Relaxed crystal structures

La2AuP2O (C2/m), relaxed in r2SCAN:
{"group": "C2/m", "cell": {"a": 15.456, "b": 4.281, "c": 10.099, "beta": 130.46}, "sites": [["La", "4i", 0.1323, 0, 0.4522], ["La", "4i", 0.174, 0, 0.1147], ["Au", "4i", 0.413, 0, 0.2023], ["P", "4i", 0.1456, 0, 0.7674], ["P", "4i", 0.4537, 0, 0.8585], ["O", "4i", 0.2767, 0, 0.4243]]}

La2Pd6P3 (P-62m), relaxed in PBEsol:
{"group": "P-62m", "cell": {"a": 7.297, "c": 4.192}, "sites": [["La", "2c", "1/3", "2/3", 0], ["Pd", "3f", 0.2108, 0, 0], ["Pd", "3g", 0.6916, 0, 0.5], ["P", "3g", 0.3618, 0, 0.5]]}

LaAuZnP2 (P3m1), relaxed in r2SCAN:
{"group": "P3m1", "cell": {"a": 4.189, "c": 6.857}, "sites": [["La", "1a", 0, 0, 0], ["Au", "1b", "1/3", "2/3", 0.3318], ["Zn", "1c", "2/3", "1/3", 0.6159], ["P", "1b", "1/3", "2/3", 0.7302], ["P", "1c", "2/3", "1/3", 0.2534]]}

LaAuZnP2 (Cm), relaxed in r2SCAN:
{"group": "Cm", "cell": {"a": 7.263, "b": 4.176, "c": 6.847, "beta": 87.07}, "sites": [["La", "2a", 0, 0, 0], ["Au", "2a", 0.3135, 0, 0.3367], ["Zn", "2a", 0.6868, 0, 0.6154], ["P", "2a", 0.3497, 0, 0.7286], ["P", "2a", 0.6518, 0, 0.2527]]}

LaMgAuP2 (P3m1), relaxed in r2SCAN:
{"group": "P3m1", "cell": {"a": 4.243, "c": 6.985}, "sites": [["La", "1a", 0, 0, 0], ["Mg", "1b", "1/3", "2/3", 0.4005], ["Au", "1c", "2/3", "1/3", 0.664], ["P", "1b", "1/3", "2/3", 0.7658], ["P", "1c", "2/3", "1/3", 0.2674]]}

LaNi2P2 (I4/mmm), no spin, relaxed in r2SCAN:
{"group": "I4/mmm", "cell": {"a": 3.903, "c": 10.521}, "sites": [["La", "2a", 0, 0, 0], ["Ni", "4d", 0, 0.5, 0.25], ["P", "4e", 0, 0, 0.356]]}

LaNi2P2 (I4/mmm), relaxed in PBEsol:
{"group": "I4/mmm", "cell": {"a": 3.96, "c": 9.513}, "sites": [["La", "2a", 0, 0, 0], ["Ni", "4d", 0, 0.5, 0.25], ["P", "4e", 0, 0, 0.3692]]}

LaScNiP2 (P-3m1), relaxed in r2SCAN:
{"group": "P-3m1", "cell": {"a": 4.011, "c": 13.687}, "sites": [["La", "2d", "1/3", "2/3", 0.1336], ["Sc", "2d", "1/3", "2/3", 0.4], ["Ni", "2c", 0, 0, 0.3094], ["P", "1a", 0, 0, 0], ["P", "1b", 0, 0, 0.5], ["P", "2d", "1/3", "2/3", 0.7218]]}
